Relaxed structures from a DFT study of these cases:
- a 2-atom Pt cluster on hydroxylated α-Al2O3(0001), with 15.3 bridging OH per nm²
- a single Pt adatom on hydroxylated α-Al2O3(0001), with 15.3 bridging OH per nm²
- a 3-atom Pt cluster on hydroxylated α-Al2O3(0001), with 15.3 bridging OH per nm²
- a 4-atom Pt cluster on hydroxylated α-Al2O3(0001), with 15.3 bridging OH per nm²
- a 5-atom Pt cluster on hydroxylated α-Al2O3(0001), with 15.3 bridging OH per nm²
- a 6-atom Pt cluster on hydroxylated α-Al2O3(0001), with 15.3 bridging OH per nm²

They can include metastable forms and reference structures, such as a clean host or a free molecule. Learned potentials proposed many of the starting structures, and made any amorphous part.

A slab (Al49H21O84Pt3), relaxed in r2SCAN+rVV10 with the first 35 atoms held:
157
Lattice="12.5758 0 0 -6.2879 10.891 0 0 0 26" pbc="T T F"
Al 0.001 0 2
Al 8.085 1.556 2
Al 3.594 3.112 2
Al -0.897 4.668 2
Al 7.187 6.224 2
Al 2.696 7.78 2
Al -1.796 9.336 2
O 11.002 0.59 2.137
O 1.299 1.069 2.137
O 3.871 1.453 2.137
O 6.511 2.146 2.137
O 9.383 2.625 2.137
O -0.621 3.009 2.137
O 2.019 3.702 2.137
O 4.892 4.181 2.137
O 7.464 4.565 2.137
O -2.472 5.258 2.137
O 0.401 5.737 2.137
O 2.972 6.121 2.137
O 5.612 6.814 2.137
O -4.091 7.293 2.137
O -1.519 7.677 2.137
O 1.121 8.369 2.137
O 3.994 8.848 2.137
O 6.565 9.233 2.137
O -3.37 9.925 2.137
O -0.498 10.404 2.137
O 2.074 10.788 2.137
Al 5.39 1.038 3.002
Al 0.899 2.594 3.002
Al 8.984 4.149 3.002
Al 4.492 5.705 3.002
Al 0.001 7.261 3.002
Al -4.49 8.817 3.002
Al 3.594 10.373 3.002
Al 2.696 0.517 3.278
Al 10.78 2.075 3.28
Al 6.29 3.631 3.279
Al 1.798 5.188 3.279
Al -2.695 6.743 3.277
Al 5.39 8.298 3.284
Al 0.9 9.854 3.28
O 4.279 0.063 4.275
O 6.793 0.559 4.278
O 9.603 0.932 4.286
O -0.217 1.619 4.278
O 2.295 2.116 4.275
O 5.111 2.492 4.276
O 7.869 3.176 4.281
O 10.378 3.671 4.272
O 0.614 4.042 4.275
O 3.381 4.733 4.28
O 5.887 5.226 4.283
O 8.694 5.599 4.278
O -1.118 6.291 4.268
O 1.403 6.784 4.278
O 4.206 7.155 4.286
O 6.967 7.845 4.282
O -3.095 8.337 4.275
O -0.282 8.711 4.277
O 2.482 9.402 4.284
O 4.992 9.898 4.289
O -4.775 10.266 4.278
Al 3.598 3.108 5.14
Al -0.903 4.669 5.137
Al -1.797 9.332 5.15
Al 0.008 0.002 5.154
Al 8.088 1.554 5.154
Al 7.184 6.222 5.158
Al 2.696 7.781 5.16
Al 5.397 1.032 5.61
Al 0.898 2.597 5.603
Al 8.971 4.152 5.608
Al 4.491 5.703 5.617
Al -0.005 7.27 5.604
Al -4.495 8.812 5.61
Al 3.599 10.373 5.622
O 3.873 1.67 6.435
O -0.636 3.219 6.446
O 0.196 5.634 6.427
O 8.371 0.12 6.474
O 11.192 0.488 6.506
O 1.107 0.96 6.458
O 6.7 2.03 6.468
O 9.196 2.523 6.467
O 2.219 3.607 6.453
O 4.7 4.08 6.491
O 7.454 4.785 6.468
O -2.3 5.147 6.455
O 2.975 6.326 6.486
O 5.793 6.699 6.476
O 8.292 7.184 6.464
O -1.523 7.9 6.455
O 1.313 8.251 6.468
O 3.811 8.739 6.478
O 6.561 9.455 6.468
O -3.184 9.806 6.455
O -0.674 10.292 6.461
Al 2.71 0.492 7.381
Al 10.765 2.091 7.389
Al 6.297 3.622 7.407
Al 1.759 5.19 7.357
Al -2.703 6.747 7.388
Al 5.392 8.293 7.403
Al 0.907 9.846 7.398
Al -0.001 0.002 7.728
Al 8.071 1.568 7.727
Al 3.591 3.098 7.696
Al -0.947 4.7 7.699
Al 7.158 6.237 7.734
Al 2.678 7.785 7.743
Al -1.808 9.348 7.721
H 0.432 2.191 8.409
O 2.436 1.976 8.489
O 0.603 4.234 8.462
O 6.952 0.437 8.613
O 9.628 1.124 8.596
O 5.12 2.636 8.554
O 7.672 3.091 8.63
O -2.024 3.55 8.615
O 6.032 5.101 8.626
O 8.703 5.762 8.565
O -1.334 6.214 8.607
O 1.544 6.642 8.581
H -0.58 6.827 8.641
O 4.219 7.318 8.589
O 6.764 7.764 8.629
O -2.951 8.225 8.594
O -0.27 8.871 8.567
O 2.276 9.309 8.637
O 5.157 9.792 8.636
O -4.759 10.428 8.576
O -2.215 10.863 8.608
H 4.807 0.605 8.659
O -0.301 1.591 8.669
H 8.419 3.713 8.656
H 7.522 8.374 8.66
H 3.031 9.919 8.679
O 3.154 4.565 8.764
H 3.905 5.191 8.813
H 2.552 1.847 9.442
H 0.754 4.313 9.425
H -2.596 7.96 9.445
H 7.322 0.162 9.455
H 9.714 1.477 9.483
H 5.24 2.804 9.489
H -1.606 3.344 9.464
H 6.42 4.815 9.457
H 8.888 5.988 9.476
H 1.731 6.363 9.482
H 4.366 7.591 9.495
H -0.119 9.122 9.478
H 5.561 9.493 9.455
H -4.597 10.725 9.476
Pt 0.464 2.231 10.762
Pt 2.347 3.86 10.775
Pt 1.402 3.027 12.861

A slab (Al49H21O84Pt3), relaxed in r2SCAN+rVV10 with the first 35 atoms held:
157
Lattice="12.5758 0 0 -6.2879 10.891 0 0 0 26" pbc="T T F"
Al 0.001 0 2
Al 8.085 1.556 2
Al 3.594 3.112 2
Al -0.897 4.668 2
Al 7.187 6.224 2
Al 2.696 7.78 2
Al -1.796 9.336 2
O 11.002 0.59 2.137
O 1.299 1.069 2.137
O 3.871 1.453 2.137
O 6.511 2.146 2.137
O 9.383 2.625 2.137
O -0.621 3.009 2.137
O 2.019 3.702 2.137
O 4.892 4.181 2.137
O 7.464 4.565 2.137
O -2.472 5.258 2.137
O 0.401 5.737 2.137
O 2.972 6.121 2.137
O 5.612 6.814 2.137
O -4.091 7.293 2.137
O -1.519 7.677 2.137
O 1.121 8.369 2.137
O 3.994 8.848 2.137
O 6.565 9.233 2.137
O -3.37 9.925 2.137
O -0.498 10.404 2.137
O 2.074 10.788 2.137
Al 5.39 1.038 3.002
Al 0.899 2.594 3.002
Al 8.984 4.149 3.002
Al 4.492 5.705 3.002
Al 0.001 7.261 3.002
Al -4.49 8.817 3.002
Al 3.594 10.373 3.002
Al 2.698 0.52 3.278
Al 10.78 2.076 3.278
Al 6.288 3.631 3.282
Al 1.798 5.186 3.282
Al -2.693 6.742 3.28
Al 5.389 8.297 3.278
Al 0.898 9.854 3.278
O 4.278 0.066 4.276
O 6.788 0.562 4.277
O 9.596 0.936 4.278
O -0.213 1.626 4.271
O 2.298 2.115 4.279
O 5.107 2.49 4.279
O 7.869 3.181 4.284
O 10.383 3.669 4.284
O 0.613 4.042 4.286
O 3.378 4.731 4.282
O 5.891 5.229 4.286
O 8.701 5.601 4.287
O -1.114 6.285 4.283
O 1.397 6.778 4.277
O 4.21 7.152 4.279
O 6.973 7.839 4.28
O -3.094 8.333 4.277
O -0.285 8.708 4.276
O 2.474 9.403 4.271
O 4.989 9.899 4.272
O -4.773 10.269 4.271
Al 0.003 0.005 5.128
Al 2.69 7.78 5.146
Al -1.792 9.333 5.148
Al 8.082 1.555 5.154
Al 3.597 3.11 5.157
Al -0.898 4.665 5.159
Al 7.19 6.221 5.159
Al 5.39 1.037 5.612
Al 0.901 2.594 5.612
Al 8.978 4.152 5.615
Al 4.486 5.703 5.616
Al -0.004 7.254 5.615
Al -4.485 8.816 5.602
Al 3.588 10.381 5.605
O 11.203 0.514 6.444
O 3.785 8.73 6.42
O 6.553 9.438 6.423
O -3.171 9.812 6.44
O 8.36 0.123 6.459
O 1.107 0.964 6.462
O 3.871 1.678 6.462
O 6.695 2.034 6.471
O 9.19 2.521 6.469
O -0.615 3.209 6.491
O 2.207 3.586 6.471
O 4.708 4.077 6.473
O 7.46 4.795 6.474
O -2.285 5.135 6.478
O 0.215 5.619 6.47
O 2.971 6.338 6.467
O 5.802 6.708 6.492
O 8.288 7.196 6.494
O -1.522 7.891 6.464
O 1.299 8.248 6.463
O -0.677 10.295 6.459
Al 5.349 8.305 7.342
Al 2.711 0.512 7.381
Al 10.758 2.071 7.377
Al 6.286 3.631 7.398
Al 1.804 5.179 7.401
Al -2.683 6.735 7.405
Al 0.901 9.846 7.388
Al 8.059 1.572 7.733
Al 3.568 3.123 7.737
Al -0.904 4.678 7.737
Al 7.166 6.245 7.743
Al 2.67 7.789 7.721
Al -1.81 9.352 7.716
Al 6.285 10.87 7.675
O 5.036 9.796 8.413
O -4.733 10.389 8.464
O 6.943 0.438 8.613
O 9.621 1.107 8.552
O 2.427 1.986 8.598
O 5.114 2.66 8.57
O 7.658 3.099 8.628
O -2.018 3.523 8.606
O 0.631 4.203 8.582
O 3.172 4.646 8.634
O 6.043 5.129 8.631
O 8.704 5.772 8.586
O -1.323 6.195 8.636
O 1.552 6.661 8.612
O 4.229 7.345 8.569
O -2.951 8.227 8.588
H 7.594 8.41 8.553
O -0.275 8.873 8.565
O 2.274 9.319 8.605
H 3.034 9.925 8.596
O -2.212 10.873 8.611
H 4.83 0.594 8.653
H 8.412 3.712 8.655
H 3.925 5.259 8.673
H -0.578 6.819 8.677
O 6.811 7.834 8.7
O -0.349 1.442 8.789
H 0.436 2.031 8.755
H 7.32 0.153 9.449
H 5.141 9.654 9.381
H -4.641 10.48 9.424
H 9.825 1.192 9.485
H 2.726 1.685 9.46
H 5.274 2.87 9.489
H -1.707 3.27 9.477
H 0.802 4.465 9.486
H 6.418 4.824 9.461
H 8.898 6.002 9.495
H 1.935 6.4 9.453
H 4.401 7.653 9.468
H -2.658 8.02 9.478
H -0.118 9.123 9.476
Pt 6.492 8.78 10.746
Pt 12.372 0.341 10.784
Pt 6.222 9.961 12.859

A slab (Al49H21O84Pt3, net moment 2 μB), relaxed in r2SCAN+rVV10 with the first 35 atoms held:
157
Lattice="12.5758 0 0 -6.2879 10.891 0 0 0 26" pbc="T T F"
Al 0.001 0 2
Al 8.085 1.556 2
Al 3.594 3.112 2
Al -0.897 4.668 2
Al 7.187 6.224 2
Al 2.696 7.78 2
Al -1.796 9.336 2
O 11.002 0.59 2.137
O 1.299 1.069 2.137
O 3.871 1.453 2.137
O 6.511 2.146 2.137
O 9.383 2.625 2.137
O -0.621 3.009 2.137
O 2.019 3.702 2.137
O 4.892 4.181 2.137
O 7.464 4.565 2.137
O -2.472 5.258 2.137
O 0.401 5.737 2.137
O 2.972 6.121 2.137
O 5.612 6.814 2.137
O -4.091 7.293 2.137
O -1.519 7.677 2.137
O 1.121 8.369 2.137
O 3.994 8.848 2.137
O 6.565 9.233 2.137
O -3.37 9.925 2.137
O -0.498 10.404 2.137
O 2.074 10.788 2.137
Al 5.39 1.038 3.002
Al 0.899 2.594 3.002
Al 8.984 4.149 3.002
Al 4.492 5.705 3.002
Al 0.001 7.261 3.002
Al -4.49 8.817 3.002
Al 3.594 10.373 3.002
Al 2.695 0.519 3.281
Al 10.781 2.075 3.281
Al 6.289 3.632 3.28
Al 1.796 5.187 3.279
Al -2.694 6.742 3.285
Al 5.391 8.298 3.282
Al 0.9 9.852 3.279
O 4.275 0.062 4.279
O 6.787 0.558 4.275
O 9.602 0.936 4.277
O -0.217 1.62 4.281
O 2.294 2.115 4.272
O 5.105 2.486 4.275
O 7.872 3.177 4.279
O 10.38 3.67 4.283
O 0.609 4.044 4.278
O 3.372 4.735 4.268
O 5.895 5.228 4.278
O 8.698 5.6 4.286
O -1.117 6.289 4.283
O 1.397 6.781 4.275
O 4.21 7.155 4.278
O 6.973 7.846 4.285
O -3.092 8.342 4.29
O -0.283 8.711 4.279
O 2.482 9.398 4.276
O 4.996 9.894 4.279
O -4.769 10.268 4.287
Al 8.089 1.552 5.139
Al 3.587 3.114 5.138
Al -0.901 4.667 5.158
Al 7.187 6.225 5.161
Al 2.694 7.777 5.151
Al -1.788 9.337 5.152
Al -6.286 10.889 5.155
Al 5.39 1.041 5.602
Al 0.884 2.598 5.608
Al 8.983 4.147 5.618
Al 4.486 5.715 5.605
Al -0.003 7.256 5.612
Al -4.486 8.815 5.623
Al 3.6 10.366 5.612
O 8.364 0.113 6.438
O 3.855 1.66 6.447
O 6.712 2.052 6.449
O 4.686 4.079 6.427
O 11.19 0.473 6.471
O 1.107 0.967 6.464
O 9.193 2.523 6.49
O -0.63 3.229 6.47
O 2.193 3.59 6.456
O 7.466 4.769 6.484
O -2.291 5.144 6.475
O 0.208 5.628 6.465
O 2.968 6.344 6.456
O 5.804 6.693 6.47
O 8.303 7.182 6.479
O -1.523 7.898 6.469
O 1.308 8.25 6.458
O 3.818 8.736 6.463
O 6.575 9.455 6.474
O -3.178 9.825 6.506
O -0.69 10.295 6.462
Al 2.671 0.538 7.376
Al 10.788 2.066 7.411
Al 6.248 3.634 7.352
Al 1.79 5.19 7.388
Al -2.694 6.735 7.407
Al 5.4 8.289 7.399
Al 0.917 9.828 7.387
Al 12.561 0.012 7.731
Al 8.084 1.542 7.694
Al 3.548 3.145 7.704
Al -0.926 4.681 7.734
Al 7.168 6.225 7.748
Al 2.686 7.791 7.723
Al -1.796 9.331 7.724
H 4.931 0.645 8.372
O 6.929 0.422 8.491
O 5.099 2.672 8.457
O 9.61 1.081 8.559
O -0.413 1.536 8.63
O 2.458 1.995 8.602
O 10.521 3.547 8.623
O 0.619 4.207 8.566
O 3.158 4.657 8.609
O 6.037 5.08 8.584
H 3.914 5.267 8.647
O 8.712 5.762 8.586
O -1.321 6.208 8.63
O 1.542 6.669 8.595
O 4.224 7.312 8.566
O 6.767 7.751 8.637
O -2.931 8.242 8.633
O -0.266 8.868 8.573
O 2.277 9.305 8.612
O 5.156 9.771 8.614
O -4.737 10.458 8.587
O 4.208 0.046 8.668
H 0.334 2.158 8.654
H -0.565 6.819 8.66
H 7.525 8.359 8.678
H 3.008 9.942 8.668
O 7.652 3.01 8.761
H 8.404 3.634 8.817
H 5.301 2.736 9.419
H 1.893 6.404 9.448
H 7.039 0.346 9.452
H 9.706 1.275 9.493
H 2.822 1.799 9.476
H -1.687 3.27 9.466
H 0.802 4.429 9.478
H 6.235 4.782 9.479
H 8.864 6 9.501
H 4.384 7.547 9.48
H -2.551 7.955 9.468
H -0.086 9.133 9.479
H 5.516 9.498 9.461
H -4.63 10.769 9.488
Pt 4.856 0.612 10.702
Pt 6.864 2.358 10.738
Pt 5.727 1.46 12.755

A slab (Al49H21O84Pt3, net moment 2 μB), relaxed in r2SCAN+rVV10 with the first 35 atoms held:
157
Lattice="12.5758 0 0 -6.2879 10.891 0 0 0 26" pbc="T T F"
Al 0.001 0 2
Al 8.085 1.556 2
Al 3.594 3.112 2
Al -0.897 4.668 2
Al 7.187 6.224 2
Al 2.696 7.78 2
Al -1.796 9.336 2
O 11.002 0.59 2.137
O 1.299 1.069 2.137
O 3.871 1.453 2.137
O 6.511 2.146 2.137
O 9.383 2.625 2.137
O -0.621 3.009 2.137
O 2.019 3.702 2.137
O 4.892 4.181 2.137
O 7.464 4.565 2.137
O -2.472 5.258 2.137
O 0.401 5.737 2.137
O 2.972 6.121 2.137
O 5.612 6.814 2.137
O -4.091 7.293 2.137
O -1.519 7.677 2.137
O 1.121 8.369 2.137
O 3.994 8.848 2.137
O 6.565 9.233 2.137
O -3.37 9.925 2.137
O -0.498 10.404 2.137
O 2.074 10.788 2.137
Al 5.39 1.038 3.002
Al 0.899 2.594 3.002
Al 8.984 4.149 3.002
Al 4.492 5.705 3.002
Al 0.001 7.261 3.002
Al -4.49 8.817 3.002
Al 3.594 10.373 3.002
Al 2.695 0.52 3.279
Al 10.779 2.075 3.283
Al 6.289 3.63 3.283
Al 1.798 5.187 3.281
Al -2.695 6.741 3.279
Al 5.39 8.298 3.28
Al 0.902 9.855 3.279
O 4.277 0.069 4.272
O 6.79 0.558 4.28
O 9.598 0.934 4.28
O -0.217 1.625 4.283
O 2.299 2.114 4.284
O 5.104 2.486 4.286
O 7.869 3.175 4.282
O 10.383 3.673 4.286
O 0.616 4.046 4.287
O 3.376 4.729 4.284
O 5.889 5.222 4.278
O 8.701 5.597 4.279
O -1.111 6.283 4.279
O 1.399 6.777 4.278
O 4.207 7.152 4.277
O 6.965 7.847 4.272
O -3.095 8.344 4.272
O -0.281 8.713 4.271
O 2.482 9.401 4.276
O 4.992 9.896 4.277
O -4.777 10.271 4.279
Al 7.181 6.223 5.148
Al 2.7 7.777 5.15
Al -1.793 9.339 5.127
Al 12.572 0 5.154
Al 8.088 1.554 5.158
Al 3.594 3.11 5.159
Al -0.896 4.667 5.158
Al 5.393 1.037 5.614
Al 0.892 2.598 5.615
Al 8.978 4.147 5.616
Al 4.488 5.698 5.617
Al 0.009 7.26 5.603
Al -4.497 8.825 5.606
Al 3.593 10.371 5.614
O 8.276 7.176 6.421
O -1.531 7.882 6.42
O 1.321 8.257 6.442
O -3.172 9.847 6.45
O 8.363 0.121 6.464
O 11.184 0.478 6.472
O 1.103 0.968 6.467
O 3.875 1.652 6.49
O 6.698 2.029 6.472
O 9.2 2.521 6.473
O -0.625 3.239 6.474
O 2.205 3.578 6.48
O 4.706 4.062 6.472
O 7.463 4.782 6.468
O -2.282 5.154 6.488
O 0.204 5.639 6.493
O 2.969 6.335 6.466
O 5.791 6.692 6.466
O 3.816 8.739 6.461
O 6.565 9.459 6.462
O -0.688 10.297 6.464
Al -2.737 6.75 7.337
Al 2.666 0.52 7.37
Al 10.777 2.074 7.4
Al 6.296 3.623 7.401
Al 1.808 5.179 7.408
Al 5.396 8.29 7.39
Al 0.917 9.847 7.385
Al 12.548 0.017 7.733
Al 8.06 1.568 7.737
Al 3.586 3.122 7.74
Al -0.919 4.686 7.741
Al 7.164 6.232 7.727
Al 2.683 7.796 7.718
Al -1.798 9.31 7.672
O -3.04 8.239 8.425
H -0.484 6.847 8.541
O -0.243 8.836 8.465
O 6.92 0.431 8.599
O 9.605 1.102 8.572
O -0.427 1.543 8.629
O 2.476 1.964 8.609
O 5.123 2.642 8.58
O 7.664 3.091 8.633
O -2.047 3.573 8.625
O 0.618 4.217 8.588
O 3.168 4.64 8.637
O 6.044 5.103 8.614
O 8.725 5.789 8.565
O 1.537 6.674 8.586
O 4.218 7.316 8.566
O 6.767 7.763 8.608
H 7.533 8.363 8.612
O 2.28 9.316 8.615
O 5.147 9.773 8.614
O -4.753 10.447 8.557
H 4.917 0.511 8.748
H 0.322 2.16 8.66
H 8.417 3.705 8.671
H 3.913 5.263 8.678
O -1.269 6.275 8.692
H 3.033 9.929 8.657
O -2.138 10.786 8.777
H -2.874 8.031 9.38
H -0.137 8.839 9.426
H 5.525 9.488 9.45
H 7.22 0.131 9.461
H 9.767 1.319 9.49
H 2.788 1.713 9.482
H 5.296 2.884 9.49
H -1.69 3.294 9.471
H 0.791 4.454 9.5
H 6.424 4.839 9.456
H 8.921 6.076 9.468
H 1.808 6.47 9.483
H 4.378 7.558 9.478
H -4.577 10.589 9.49
Pt -1.591 7.16 10.714
Pt -2.043 9.775 10.743
Pt -1.939 8.514 12.767

A slab (Al49H21O84Pt3, net moment 2 μB), relaxed in PBEsol with the first 35 atoms held:
157
Lattice="12.5758 0 0 -6.2879 10.891 0 0 0 26" pbc="T T F"
Al 0.001 0 2
Al 8.085 1.556 2
Al 3.594 3.112 2
Al -0.897 4.668 2
Al 7.187 6.224 2
Al 2.696 7.78 2
Al -1.796 9.336 2
O 11.002 0.59 2.137
O 1.299 1.069 2.137
O 3.871 1.453 2.137
O 6.511 2.146 2.137
O 9.383 2.625 2.137
O -0.621 3.009 2.137
O 2.019 3.702 2.137
O 4.892 4.181 2.137
O 7.464 4.565 2.137
O -2.472 5.258 2.137
O 0.401 5.737 2.137
O 2.972 6.121 2.137
O 5.612 6.814 2.137
O -4.091 7.293 2.137
O -1.519 7.677 2.137
O 1.121 8.369 2.137
O 3.994 8.848 2.137
O 6.565 9.233 2.137
O -3.37 9.925 2.137
O -0.498 10.404 2.137
O 2.074 10.788 2.137
Al 5.39 1.038 3.002
Al 0.899 2.594 3.002
Al 8.984 4.149 3.002
Al 4.492 5.705 3.002
Al 0.001 7.261 3.002
Al -4.49 8.817 3.002
Al 3.594 10.373 3.002
Al 2.695 0.519 3.292
Al 10.78 2.075 3.292
Al 6.289 3.632 3.291
Al 1.796 5.188 3.29
Al -2.695 6.742 3.297
Al 5.391 8.298 3.294
Al 0.899 9.852 3.291
O 4.272 0.064 4.287
O 6.784 0.557 4.285
O 9.603 0.936 4.288
O -0.219 1.622 4.291
O 2.29 2.113 4.281
O 5.106 2.487 4.284
O 7.872 3.18 4.288
O 10.377 3.667 4.294
O 0.61 4.044 4.287
O 3.37 4.737 4.277
O 5.893 5.226 4.288
O 8.7 5.6 4.296
O -1.119 6.291 4.292
O 1.395 6.779 4.285
O 4.211 7.156 4.287
O 6.971 7.848 4.295
O -3.094 8.341 4.3
O -0.282 8.711 4.288
O 2.48 9.401 4.286
O 4.993 9.892 4.288
O -4.767 10.268 4.297
Al 3.585 3.114 5.149
Al 8.087 1.553 5.151
Al -0.901 4.667 5.172
Al 7.187 6.226 5.175
Al 2.693 7.778 5.164
Al -1.788 9.338 5.165
Al -6.287 10.888 5.169
Al 5.389 1.042 5.617
Al 0.881 2.598 5.62
Al 8.982 4.147 5.63
Al 4.483 5.717 5.615
Al -0.005 7.256 5.624
Al -4.487 8.816 5.636
Al 3.596 10.367 5.626
O 4.68 4.079 6.44
O 8.357 0.114 6.458
O 11.188 0.473 6.491
O 1.104 0.968 6.484
O 3.85 1.659 6.461
O 6.716 2.062 6.461
O 9.191 2.525 6.515
O -0.634 3.231 6.488
O 2.189 3.589 6.475
O 7.465 4.769 6.505
O -2.293 5.143 6.496
O 0.205 5.627 6.483
O 2.965 6.346 6.472
O 5.803 6.692 6.49
O 8.301 7.181 6.498
O -1.526 7.898 6.486
O 1.304 8.25 6.478
O 3.817 8.736 6.479
O 6.573 9.456 6.492
O -3.18 9.826 6.529
O -0.694 10.293 6.479
Al 2.668 0.541 7.4
Al 10.788 2.065 7.432
Al 6.24 3.64 7.36
Al 1.788 5.192 7.407
Al -2.695 6.734 7.428
Al 5.399 8.289 7.42
Al 0.911 9.825 7.418
Al 8.084 1.539 7.719
Al 3.541 3.146 7.731
Al 2.682 7.795 7.75
Al 12.557 0.013 7.76
Al -0.93 4.682 7.763
Al 7.166 6.225 7.777
Al -1.8 9.329 7.751
H 4.959 0.653 8.388
O 6.905 0.432 8.5
O 5.105 2.662 8.465
O 9.614 1.058 8.584
O 2.463 1.988 8.648
O 0.621 4.188 8.593
O 3.159 4.669 8.637
O 6.027 5.075 8.611
O 8.714 5.744 8.617
O 1.532 6.665 8.629
O 4.224 7.298 8.595
O -0.269 8.857 8.61
O 2.276 9.313 8.641
O -4.736 10.448 8.619
O 4.222 0.053 8.708
O -0.409 1.546 8.663
H 0.349 2.179 8.675
O 10.513 3.542 8.662
H 3.929 5.286 8.66
O -1.317 6.217 8.663
H -0.547 6.836 8.683
O 6.772 7.76 8.671
O -2.941 8.234 8.668
H 7.545 8.372 8.698
O 5.154 9.765 8.653
H 3.007 9.972 8.69
O 7.672 3.008 8.83
H 8.439 3.641 8.874
H 5.303 2.676 9.446
H 6.869 0.424 9.489
H 9.705 1.279 9.523
H 2.906 1.76 9.496
H -1.636 3.227 9.477
H 0.808 4.448 9.506
H 6.244 4.744 9.503
H 8.864 6.028 9.53
H 1.939 6.365 9.458
H 4.379 7.579 9.508
H -2.505 7.916 9.477
H -0.102 9.184 9.511
H 5.577 9.453 9.47
H -4.632 10.808 9.514
Pt 4.854 0.648 10.709
Pt 6.869 2.375 10.747
Pt 5.769 1.555 12.763

A slab (Al49H21O84Pt3, net moment 2 μB), relaxed in rev-vdW-DF2 with the first 35 atoms held:
157
Lattice="12.5758 0 0 -6.2879 10.891 0 0 0 26" pbc="T T F"
Al 0.001 0 2
Al 8.085 1.556 2
Al 3.594 3.112 2
Al -0.897 4.668 2
Al 7.187 6.224 2
Al 2.696 7.78 2
Al -1.796 9.336 2
O 11.002 0.59 2.137
O 1.299 1.069 2.137
O 3.871 1.453 2.137
O 6.511 2.146 2.137
O 9.383 2.625 2.137
O -0.621 3.009 2.137
O 2.019 3.702 2.137
O 4.892 4.181 2.137
O 7.464 4.565 2.137
O -2.472 5.258 2.137
O 0.401 5.737 2.137
O 2.972 6.121 2.137
O 5.612 6.814 2.137
O -4.091 7.293 2.137
O -1.519 7.677 2.137
O 1.121 8.369 2.137
O 3.994 8.848 2.137
O 6.565 9.233 2.137
O -3.37 9.925 2.137
O -0.498 10.404 2.137
O 2.074 10.788 2.137
Al 5.39 1.038 3.002
Al 0.899 2.594 3.002
Al 8.984 4.149 3.002
Al 4.492 5.705 3.002
Al 0.001 7.261 3.002
Al -4.49 8.817 3.002
Al 3.594 10.373 3.002
Al 2.695 0.519 3.301
Al 10.781 2.075 3.301
Al 6.289 3.632 3.299
Al 1.796 5.187 3.298
Al -2.695 6.742 3.305
Al 5.391 8.298 3.302
Al 0.9 9.852 3.299
O 4.272 0.063 4.297
O 6.787 0.556 4.294
O 9.604 0.937 4.297
O -0.219 1.621 4.301
O 2.293 2.113 4.291
O 5.107 2.488 4.294
O 7.871 3.178 4.298
O 10.38 3.667 4.304
O 0.61 4.045 4.298
O 3.37 4.736 4.287
O 5.895 5.226 4.297
O 8.7 5.601 4.306
O -1.119 6.289 4.302
O 1.397 6.779 4.295
O 4.211 7.157 4.298
O 6.971 7.847 4.305
O -3.092 8.34 4.309
O -0.282 8.712 4.298
O 2.48 9.399 4.295
O 4.996 9.891 4.299
O -4.768 10.269 4.306
Al 8.088 1.552 5.166
Al 3.586 3.114 5.164
Al -0.9 4.667 5.187
Al 7.187 6.225 5.189
Al 2.693 7.777 5.179
Al -1.789 9.337 5.179
Al -6.286 10.888 5.183
Al 5.389 1.041 5.632
Al 0.884 2.596 5.638
Al 8.983 4.147 5.647
Al 4.484 5.716 5.632
Al -0.004 7.255 5.641
Al 3.599 10.366 5.642
Al -4.487 8.815 5.652
O 8.361 0.112 6.477
O 11.19 0.474 6.51
O 1.109 0.967 6.505
O 3.852 1.659 6.483
O 6.713 2.058 6.485
O 9.194 2.525 6.534
O -0.632 3.227 6.51
O 2.19 3.591 6.495
O 4.685 4.079 6.462
O 7.466 4.767 6.525
O -2.292 5.144 6.516
O 0.209 5.627 6.505
O 2.966 6.343 6.496
O 5.803 6.694 6.509
O 8.304 7.181 6.519
O -1.525 7.896 6.508
O 1.305 8.252 6.497
O 3.819 8.736 6.502
O 6.573 9.453 6.514
O -3.181 9.825 6.544
O -0.69 10.294 6.498
Al 2.674 0.536 7.429
Al 6.243 3.638 7.389
Al 1.79 5.19 7.436
Al 5.4 8.288 7.447
Al 0.913 9.828 7.436
Al 10.789 2.064 7.459
Al -2.693 6.734 7.456
Al 8.084 1.543 7.747
Al 12.561 0.011 7.786
Al 3.544 3.143 7.756
Al -0.928 4.681 7.79
Al 7.168 6.225 7.802
Al 2.684 7.794 7.777
Al -1.8 9.332 7.777
H 4.948 0.652 8.438
O 6.907 0.432 8.537
O 5.105 2.657 8.501
O 9.613 1.062 8.615
O 0.622 4.191 8.625
O 6.026 5.079 8.64
O 8.714 5.745 8.646
O 4.225 7.298 8.626
O -0.267 8.858 8.634
O -4.736 10.444 8.648
O 4.21 0.048 8.728
O -0.407 1.541 8.694
O 2.455 1.994 8.67
H 0.349 2.17 8.719
O 10.509 3.547 8.688
O 3.164 4.662 8.671
H 3.929 5.279 8.706
O -1.316 6.213 8.694
O 1.53 6.67 8.656
H -0.549 6.831 8.725
O 6.773 7.756 8.701
O -2.944 8.241 8.694
H 7.54 8.37 8.742
O 2.278 9.314 8.674
O 5.146 9.771 8.676
H 3.015 9.961 8.729
O 7.674 3.011 8.85
H 8.44 3.64 8.895
H 6.951 0.36 9.516
H 2.852 1.783 9.541
H 5.285 2.694 9.478
H -1.681 3.26 9.532
H 0.806 4.425 9.545
H 6.236 4.779 9.543
H 1.894 6.399 9.514
H 4.383 7.548 9.547
H -2.551 7.951 9.533
H -0.099 9.148 9.546
H 5.522 9.49 9.526
H 9.714 1.263 9.557
H 8.865 6 9.568
H -4.628 10.767 9.556
Pt 4.841 0.629 10.789
Pt 6.887 2.379 10.824
Pt 5.78 1.543 12.853
